Relaxed surfaces of Ag2HgGeTe2S2 (C2)

Miller indices refer to the conventional cell with roughly a = 13.5 Å, b = 6.0 Å, c = 6.1 Å, beta = 115.2°. A slab's termination, or an adsorbate's site, needn't be the most stable one. Unless it was free, the lattice is the bulk crystal's, which may come from another functional.

A (100) slab (6 Ag, 3 Ge, 3 Hg, 6 S and 6 Te atoms), relaxed in r2SCAN+rVV10:
24
Lattice="5.8529 0 0 0 5.8492 0 0 0 32.3762" pbc="T T F"
Ag 5.559 0.253 8.229
Te 1.364 2.23 8.31
S 4.112 4.33 8.735
Hg 2.61 0.368 9.988
Ge 5.562 3.3 10.074
S 4.501 1.784 11.332
Te 1.226 4.572 11.777
Ag 3.106 2.899 13.069
Ag 0.178 0.936 13.163
Te 4.164 5.128 14.478
S 1.556 2.005 14.903
Ge 2.666 0.552 16.188
Hg 5.584 3.477 16.188
S 1.556 4.948 17.473
Te 4.164 1.826 17.898
Ag 0.178 0.168 19.213
Ag 3.106 4.054 19.307
Te 1.226 2.382 20.6
S 4.501 5.169 21.045
Ge 5.562 3.653 22.303
Hg 2.61 0.736 22.388
S 4.112 2.623 23.642
Ag 5.559 0.852 24.147
Te 1.364 4.724 24.067

A (110) slab (12 Ag, 6 Ge, 6 Hg, 12 S and 12 Te atoms), relaxed in r2SCAN+rVV10 with the first 22 atoms held:
48
Lattice="5.8492 0 0 0.368 13.3791 0 0 0 30.1893" pbc="T T F"
Te 1.456 5.088 11.863
Te 4.565 11.777 11.863
Hg 3.109 2.961 12.463
Hg 0.368 9.651 12.463
S 1.587 1.066 13.447
S 4.696 7.756 13.447
Ag 5.706 5.546 14.105
Ag 2.966 12.236 14.105
S 4.63 3.357 14.561
S 1.89 10.047 14.561
Ge 0.184 1.708 15.04
Ge 3.293 8.397 15.04
Te 2.021 6.25 15.683
Te 5.129 12.94 15.683
Ag 3.62 4.203 16.706
Ag 0.879 10.893 16.706
Te 1.456 2.527 17.126
Te 4.565 9.217 17.126
Hg 3.109 0.401 17.726
Hg 0.368 7.091 17.726
S 4.696 5.195 18.71
S 1.955 11.885 18.71
S 1.124 3.888 7.715
S 4.401 10.234 7.979
Hg 0.34 11.672 8.451
Ag 2.833 2.676 8.754
Ag 5.48 8.147 9.086
S 4.496 5.937 9.19
S 2.225 12.845 9.201
Ge 0.209 4.425 9.59
Ge 3.244 10.894 9.827
Te 4.803 2.197 10.381
Te 1.963 8.713 10.383
Ag 0.539 0.097 11.369
Ag 3.748 6.609 11.459
Ag 2.875 9.611 19.344
S 4.825 0.965 19.674
Ag 0.255 3.267 19.703
S 1.716 7.446 19.876
Ge 6.089 12.294 20.199
Ge 3.293 5.929 20.314
Ag 2.877 1.007 21.1
Te 5.203 9.659 21.138
Te 2.34 3.776 21.446
Ag 0.426 5.532 21.918
Hg 3.209 11.21 21.967
Te 4.264 7.134 22.43
Te 1.418 13.079 22.539

A (001) slab (12 Ag, 6 Ge, 6 Hg, 12 S and 12 Te atoms), relaxed in r2SCAN+rVV10 with the first 22 atoms held:
48
Lattice="7.2292 0 0 2.4906 10.7037 0 0 0 30.3685" pbc="T T F"
Te 5.564 4.352 11.703
Te 3.195 9.704 11.703
Hg 0.929 3.893 12.523
Hg 5.789 9.245 12.523
Te 4.702 0.77 13.343
Te 2.333 6.122 13.343
Ag 4.834 5.243 14.22
Ag 9.693 10.595 14.22
S 1.139 2.112 14.436
S 5.999 7.464 14.436
Ge 3.198 1.763 15.184
Ge 8.057 7.115 15.184
S 4.323 3.522 15.933
S 9.183 8.873 15.933
Ag 6.751 2.891 16.148
Ag 4.381 8.243 16.148
Te 7.781 5.333 17.026
Te 5.412 10.685 17.026
Hg 3.146 4.874 17.846
Hg 8.006 10.226 17.846
Te 6.92 1.751 18.666
Te 4.55 7.103 18.666
Te 7.076 5.545 7.561
Te 2.315 0.104 7.713
Hg 4.048 8.358 8.2
S 6.144 1.178 8.927
Ag 1.668 4.376 9.071
S 3.678 6.194 9.104
Ag 7.049 9.991 9.213
Ge 5.92 6.037 9.738
Ge 0.885 0.825 9.831
S 2.149 2.543 10.569
S 6.905 7.92 10.557
Ag 4.628 1.873 10.758
Ag 2.106 7.251 10.777
Ag 2.182 0.855 19.607
Ag 7.089 6.227 19.586
S 3.384 3.1 19.8
S 8.172 8.498 19.862
Ge 3.085 8.286 20.526
Ge 5.43 2.536 20.643
Ag 6.658 9.942 21.211
S 6.768 4.366 21.276
Ag 2.121 4.578 21.267
S 4.177 9.951 21.419
Hg 4.946 5.588 22.176
Te 2.691 6.801 22.729
Te 5.164 1.26 22.751

A (101) slab (10 Ag, 5 Ge, 5 Hg, 10 S and 10 Te atoms), relaxed in r2SCAN+rVV10:
40
Lattice="5.8529 0 0 0 16.5264 0 0 0 23.4783" pbc="T T F"
Te 4.079 12.03 6.667
S 4.539 4.012 7.169
Te 4.041 16.445 7.252
S 4.108 7.593 7.541
Hg 5.512 14.008 7.81
Ag 5.025 9.857 7.914
Ge 5.183 5.827 8.119
Ag 5.583 1.966 8.159
Ag 3.311 3.585 9.317
Ag 3.527 12.2 9.341
S 1.684 14.278 9.355
Ge 2.723 16.275 9.438
Te 1.25 10.375 9.605
S 1.613 1.686 9.695
Te 1.284 5.581 9.729
Hg 2.666 8.049 9.796
Ag 0.151 13.788 11.235
Te 4.232 15.947 11.559
Hg 5.759 1.762 11.739
Ge 5.651 10.025 11.739
S 4.411 11.898 11.71
S 4.411 8.153 11.769
Te 4.232 4.104 11.92
Ag 0.151 6.263 12.243
Hg 2.666 12.002 13.683
Te 1.284 14.47 13.749
S 1.613 1.838 13.783
Te 1.25 9.676 13.873
Ge 2.723 3.776 14.04
S 1.684 5.773 14.124
Ag 3.527 7.851 14.138
Ag 3.311 16.466 14.161
Ag 5.583 1.559 15.319
Ge 5.183 14.224 15.36
Ag 5.025 10.194 15.565
Hg 5.512 6.043 15.668
S 4.108 12.458 15.937
Te 4.041 3.606 16.227
S 4.539 16.039 16.31
Te 4.079 8.021 16.811

A (100) slab (8 Ag, 4 Ge, 4 Hg, 8 S and 8 Te atoms), relaxed in r2SCAN+rVV10 with the first 10 atoms held:
32
Lattice="5.8529 0 0 0 5.8492 0 0 0 38.3917" pbc="T T F"
Ge 2.609 0.552 16.188
Hg 5.596 3.477 16.188
S 1.456 4.998 17.462
Te 4.126 1.824 17.838
Ag 0.089 0.225 19.231
Ag 3.015 3.988 19.161
Te 1.2 2.389 20.554
S 4.383 5.064 20.93
Hg 2.669 0.736 22.204
Ge 5.535 3.661 22.204
Ag 5.507 0.253 8.226
Te 1.316 2.228 8.301
S 4.062 4.328 8.732
Hg 2.558 0.365 9.984
Ge 5.516 3.298 10.066
S 4.459 1.775 11.319
Te 1.167 4.578 11.775
Ag 3.057 2.898 13.033
Ag 0.083 0.925 13.189
Te 4.1 5.099 14.49
S 1.518 2 14.879
S 4.444 2.213 23.512
Te 1.174 4.963 23.902
Ag 3.009 3.287 25.203
Ag 0.13 1.314 25.358
Te 4.094 5.484 26.617
S 1.532 2.438 27.073
Ge 2.59 0.915 28.326
Hg 5.485 3.847 28.408
S 1.135 5.734 29.66
Te 4.243 1.985 30.09
Ag 2.58 3.96 30.166

A (100) slab with N added as an adsorbate (4 Ag, 2 Ge, 2 Hg, 1 N, 4 S and 4 Te atoms, net moment 1 μB), relaxed in RPBE with the first 11 atoms held:
17
Lattice="6.1633 0 0 0 6.1846 0 0 0 26.7376" pbc="T T F"
Ag 5.914 0.226 7.114
Te 1.409 2.275 7.282
S 4.48 4.588 7.693
Hg 2.811 0.345 8.894
Ge 5.906 3.466 9.073
S 4.775 1.988 10.381
Te 1.31 4.882 10.715
Ag 3.197 3.179 12.01
Ag 0.115 0.863 12.228
Te 4.391 5.344 13.523
S 1.693 2.054 13.857
Hg 6.03 3.782 15.185
Ge 2.813 0.59 15.251
S 1.424 5.524 16.559
N 3.444 1.494 16.792
Ag 2.658 3.506 16.848
Te 5.27 2.143 17.354

A (100) slab with N added as an adsorbate (4 Ag, 2 Ge, 2 Hg, 1 N, 4 S and 4 Te atoms, net moment 1 μB), relaxed in RPBE with the first 11 atoms held:
17
Lattice="6.1633 0 0 0 6.1846 0 0 0 26.7376" pbc="T T F"
Ag 5.914 0.226 7.114
Te 1.409 2.275 7.282
S 4.48 4.588 7.693
Hg 2.811 0.345 8.894
Ge 5.906 3.466 9.073
S 4.775 1.988 10.381
Te 1.31 4.882 10.715
Ag 3.197 3.179 12.01
Ag 0.115 0.863 12.228
Te 4.391 5.344 13.523
S 1.693 2.054 13.857
Ge 2.686 0.494 15.125
Hg 5.16 3.634 15.539
Te 4.29 1.53 17.108
S 1.343 5.911 17.081
N 0.636 4.515 17.183
Ag 2.12 2.999 17.444

A (100) slab with N added as an adsorbate (4 Ag, 2 Ge, 2 Hg, 1 N, 4 S and 4 Te atoms, net moment 0.3 μB), relaxed in RPBE with the first 11 atoms held:
17
Lattice="6.1633 0 0 0 6.1846 0 0 0 26.7376" pbc="T T F"
Ag 5.914 0.226 7.114
Te 1.409 2.275 7.282
S 4.48 4.588 7.693
Hg 2.811 0.345 8.894
Ge 5.906 3.466 9.073
S 4.775 1.988 10.381
Te 1.31 4.882 10.715
Ag 3.197 3.179 12.01
Ag 0.115 0.863 12.228
Te 4.391 5.344 13.523
S 1.693 2.054 13.857
Ge 2.807 0.435 15.114
Hg 0.232 2.908 15.619
S 1.463 5.472 16.504
Ag 3.501 4.275 17.017
N 5.175 2.957 17.336
Te 3.832 1.43 17.432

A (100) slab (4 Ag, 2 Ge, 2 Hg, 4 S and 4 Te atoms), relaxed in RPBE with the first 11 atoms held:
16
Lattice="6.1633 0 0 0 6.1846 0 0 0 26.7376" pbc="T T F"
Ag 5.914 0.226 7.114
Te 1.409 2.275 7.282
S 4.48 4.588 7.693
Hg 2.811 0.345 8.894
Ge 5.906 3.466 9.073
S 4.775 1.988 10.381
Te 1.31 4.882 10.715
Ag 3.197 3.179 12.01
Ag 0.115 0.863 12.228
Te 4.391 5.344 13.523
S 1.693 2.054 13.857
Ge 2.829 0.581 15.162
Hg 5.897 3.713 15.352
S 1.4 5.646 16.548
Te 4.491 1.774 16.959
Ag 2.838 3.827 17.121
